Relaxed structures: Cm InGa3N4(010) [wurtzite (11-20)] on I4/mmm Sr2ZnN2(001)

1 cell of InGa3N4(010) on 4 of Sr2ZnN2(001), with [001] along [1-10]; the film is strained by +1.9% and −4.3% in the plane and +1.3% along its normal. The learned potential PET-MAD placed the film on the substrate, for up to three pairs of terminations. DFT then relaxed up to 6 Å on each side of the interface, with the rest of the substrate held and the rest of the film rigid, and the same atoms of each slab alone.

The interface (42 Ga, 14 In, 88 N, 32 Sr and 16 Zn atoms), relaxed in r2SCAN+rVV10:
192
Lattice="3.8412 3.8412 0 -7.6824 7.6824 0 0 0 60.48" pbc="T T F"
Sr -3.836 3.843 6.829
Sr 0.005 3.843 6.829
Sr -7.677 7.684 6.829
Sr -3.836 7.684 6.829
N -1.917 1.92 7.119
N -5.758 5.762 7.119
N -1.917 5.762 7.119
N -5.758 9.603 7.119
Zn -1.919 1.922 8.939
Zn 1.922 1.922 8.939
Zn -5.76 5.763 8.939
Zn -1.919 5.763 8.939
N 1.92 1.92 10.763
N -1.922 5.762 10.763
N 1.92 5.762 10.763
N -1.922 9.603 10.763
Sr -0.004 3.841 10.945
Sr 3.837 3.841 10.945
Sr -3.845 7.682 10.945
Sr -0.004 7.682 10.945
Sr -1.921 1.921 13.29
Sr 1.921 1.921 13.29
Sr -5.762 5.762 13.29
Sr -1.921 5.762 13.29
N 0 0 13.486
N -3.841 3.841 13.486
N 0 3.841 13.486
N -3.841 7.682 13.486
Zn 0 0 15.312
Zn -3.841 3.841 15.312
Zn 0 3.841 15.312
Zn -3.841 7.682 15.312
N 0 0 17.138
N -3.841 3.841 17.138
N 0 3.841 17.138
N -3.841 7.682 17.138
Sr -1.921 1.921 17.334
Sr 1.921 1.921 17.334
Sr -5.762 5.762 17.334
Sr -1.921 5.762 17.334
Sr 0 0 19.681
Sr -3.841 3.841 19.681
Sr 0 3.841 19.681
Sr -3.841 7.682 19.681
N -1.921 1.921 19.878
N 1.921 1.921 19.878
N -5.762 5.762 19.878
N -1.921 5.762 19.878
Zn -1.921 1.921 21.704
Zn 1.921 1.921 21.704
Zn -5.762 5.762 21.704
Zn -1.921 5.762 21.704
N -1.921 1.921 23.53
N 1.921 1.921 23.53
N -5.762 5.762 23.53
N -1.921 5.762 23.53
Sr 0 0 23.726
Sr -3.841 3.841 23.726
Sr 0 3.841 23.726
Sr -3.841 7.682 23.726
Sr 1.921 5.759 26.044
Sr 1.927 1.926 26.07
Sr -5.759 5.759 26.066
Sr -1.918 5.769 26.061
N -0.009 3.838 26.186
N 0.007 0.008 26.311
N -3.836 3.85 26.284
N -3.847 7.681 26.278
Zn -0.019 3.822 27.99
Zn -3.775 3.848 28.106
Zn -7.631 7.711 28.135
Zn -3.868 7.68 28.098
N 0.087 3.834 29.778
N -3.759 3.789 29.928
Sr 1.905 5.694 29.89
N -3.809 7.712 29.922
Sr -1.936 9.554 29.873
Sr -1.888 5.859 29.951
N -7.621 7.667 29.965
Sr -5.662 9.648 30.004
In -0.383 3.732 31.916
Ga 0.141 0.508 32.047
Ga -3.639 4.317 32.038
N -4.951 5.685 31.995
Ga -4.334 7.486 32.006
N -1.253 1.811 32.12
N -1.926 5.143 32.164
N -5.718 8.82 32.214
N 0.839 3.777 33.601
N 0.053 6.98 33.641
N -3.232 7.546 33.623
In -2.377 9.467 33.625
Ga 2.114 2.315 33.714
Ga 1.508 5.578 33.676
Ga -1.775 6.238 33.696
N -3.895 10.939 33.661
Ga 0.132 0.487 35.31
N -1.323 1.802 35.334
In -0.442 3.715 35.275
Ga -3.641 4.263 35.306
N -1.955 5.209 35.344
N -4.954 5.681 35.296
Ga -4.287 7.473 35.293
N -5.715 8.9 35.35
Ga 2.118 2.332 36.957
N 0.812 3.766 36.957
Ga 1.467 5.563 36.957
Ga -1.796 6.256 36.957
N 0.048 6.991 36.957
N -3.262 7.564 36.957
In -2.378 9.471 36.957
N -3.884 10.979 36.958
Ga 0.125 0.494 38.611
N -1.341 1.802 38.611
In -0.457 3.709 38.611
Ga -3.644 4.253 38.611
N -1.963 5.218 38.611
N -4.949 5.686 38.611
Ga -4.294 7.484 38.611
N -5.714 8.912 38.611
Ga 2.118 2.332 40.264
N 0.812 3.766 40.265
Ga 1.467 5.563 40.264
Ga -1.796 6.256 40.265
N 0.048 6.991 40.265
N -3.262 7.564 40.264
In -2.378 9.471 40.265
N -3.884 10.979 40.265
Ga 0.125 0.494 41.918
N -1.341 1.802 41.918
In -0.457 3.709 41.918
Ga -3.644 4.253 41.918
N -1.963 5.218 41.919
N -4.949 5.686 41.918
Ga -4.294 7.484 41.918
N -5.714 8.912 41.918
Ga 2.118 2.332 43.572
N 0.812 3.766 43.572
Ga 1.467 5.563 43.572
Ga -1.796 6.256 43.572
N 0.048 6.991 43.572
N -3.262 7.564 43.572
In -2.378 9.471 43.572
N -3.884 10.979 43.572
Ga 0.125 0.494 45.226
N -1.341 1.802 45.225
In -0.457 3.709 45.226
Ga -3.644 4.253 45.225
N -1.963 5.218 45.226
N -4.949 5.686 45.226
Ga -4.294 7.484 45.226
N -5.714 8.912 45.226
Ga 2.118 2.332 46.879
N 0.812 3.766 46.879
Ga 1.467 5.563 46.879
Ga -1.796 6.256 46.879
N 0.048 6.991 46.879
N -3.262 7.564 46.879
In -2.378 9.471 46.879
N -3.884 10.979 46.88
Ga 0.125 0.494 48.533
N -1.341 1.802 48.533
In -0.457 3.709 48.533
Ga -3.644 4.253 48.533
N -1.963 5.218 48.533
N -4.949 5.686 48.533
Ga -4.294 7.484 48.533
N -5.714 8.912 48.533
Ga 2.122 2.359 50.149
Ga -1.785 6.262 50.139
N 0.774 3.756 50.232
Ga 1.454 5.55 50.167
N 0.045 6.998 50.154
N -3.262 7.56 50.192
In -2.362 9.472 50.214
N -3.867 10.984 50.169
Ga 0.185 0.491 51.842
N -1.328 1.753 51.823
Ga -3.64 4.271 51.814
N -1.96 5.179 51.763
N -5.687 8.939 51.828
N -4.959 5.699 51.93
Ga -4.263 7.486 51.893
In -0.484 3.658 51.955
Ga 2.147 2.623 53.216
Ga -1.725 6.444 53.178
Ga 1.244 5.487 53.258
N 0.069 6.919 53.333
N -3.198 7.5 53.52
In -2.5 9.452 53.525
N -3.83 11 53.462
N 0.752 3.745 53.673

The strained slab of Cm InGa3N4(010) [wurtzite (11-20)] alone (42 Ga, 14 In and 56 N atoms), relaxed in r2SCAN+rVV10:
112
Lattice="3.8412 3.8412 0 -7.6824 7.6824 0 0 0 35.84" pbc="T T F"
N -5.013 5.679 6.99
In -0.572 3.71 7.115
N -1.28 1.763 7.158
N -1.92 5.243 7.215
N -5.704 8.85 7.335
Ga -4.524 7.421 7.402
Ga 0.184 0.699 7.494
Ga -3.623 4.553 7.456
N 0.796 3.79 8.726
In -2.412 9.43 8.707
Ga 2.113 2.363 8.849
Ga 1.49 5.578 8.775
Ga -1.74 6.259 8.828
N 0.068 7.024 8.845
N -3.25 7.523 8.843
N -3.887 10.947 8.903
In -0.445 3.72 10.444
N -4.995 5.683 10.432
Ga 0.129 0.508 10.525
N -1.345 1.807 10.477
Ga -3.646 4.289 10.516
N -1.952 5.228 10.503
Ga -4.313 7.475 10.496
N -5.722 8.928 10.514
Ga 2.112 2.341 12.132
N 0.806 3.774 12.132
Ga 1.461 5.571 12.132
Ga -1.802 6.265 12.132
N 0.042 6.999 12.133
N -3.268 7.572 12.132
In -2.384 9.479 12.132
N -3.89 10.988 12.133
Ga 0.119 0.503 13.786
N -1.347 1.81 13.786
In -0.463 3.718 13.786
Ga -3.65 4.261 13.786
N -1.969 5.226 13.786
N -4.956 5.695 13.786
Ga -4.3 7.492 13.786
N -5.72 8.92 13.786
Ga 2.112 2.341 15.44
N 0.806 3.774 15.44
Ga 1.461 5.571 15.44
Ga -1.802 6.265 15.44
N 0.042 6.999 15.44
N -3.268 7.572 15.439
In -2.384 9.479 15.44
N -3.89 10.988 15.44
Ga 0.119 0.503 17.093
N -1.347 1.81 17.093
In -0.463 3.718 17.093
Ga -3.65 4.261 17.093
N -1.969 5.226 17.094
N -4.956 5.695 17.093
Ga -4.3 7.492 17.093
N -5.72 8.92 17.093
Ga 2.112 2.341 18.747
N 0.806 3.774 18.747
Ga 1.461 5.571 18.747
Ga -1.802 6.265 18.747
N 0.042 6.999 18.747
N -3.268 7.572 18.747
In -2.384 9.479 18.747
N -3.89 10.988 18.747
Ga 0.119 0.503 20.401
N -1.347 1.81 20.4
In -0.463 3.718 20.401
Ga -3.65 4.261 20.401
N -1.969 5.226 20.401
N -4.956 5.695 20.401
Ga -4.3 7.492 20.401
N -5.72 8.92 20.401
Ga 2.112 2.341 22.054
N 0.806 3.774 22.054
Ga 1.461 5.571 22.054
Ga -1.802 6.265 22.054
N 0.042 6.999 22.055
N -3.268 7.572 22.054
In -2.384 9.479 22.054
N -3.89 10.988 22.055
Ga 0.119 0.503 23.708
N -1.347 1.81 23.708
In -0.463 3.718 23.708
Ga -3.65 4.261 23.708
N -1.969 5.226 23.708
N -4.956 5.695 23.708
Ga -4.3 7.492 23.708
N -5.72 8.92 23.708
Ga 2.116 2.368 25.324
Ga 1.448 5.558 25.342
Ga -1.791 6.271 25.314
N 0.038 7.007 25.329
N -3.873 10.993 25.344
N 0.768 3.765 25.407
N -3.268 7.568 25.367
In -2.368 9.481 25.389
N -1.966 5.188 26.939
Ga 0.179 0.499 27.017
N -1.334 1.762 26.998
Ga -3.646 4.279 26.989
N -5.693 8.948 27.003
In -0.49 3.667 27.13
N -4.965 5.708 27.105
Ga -4.269 7.494 27.068
Ga 2.141 2.631 28.391
Ga 1.237 5.496 28.433
Ga -1.732 6.453 28.353
N 0.063 6.928 28.508
N -3.836 11.008 28.637
N -3.204 7.509 28.696
In -2.506 9.461 28.7
N 0.746 3.753 28.848
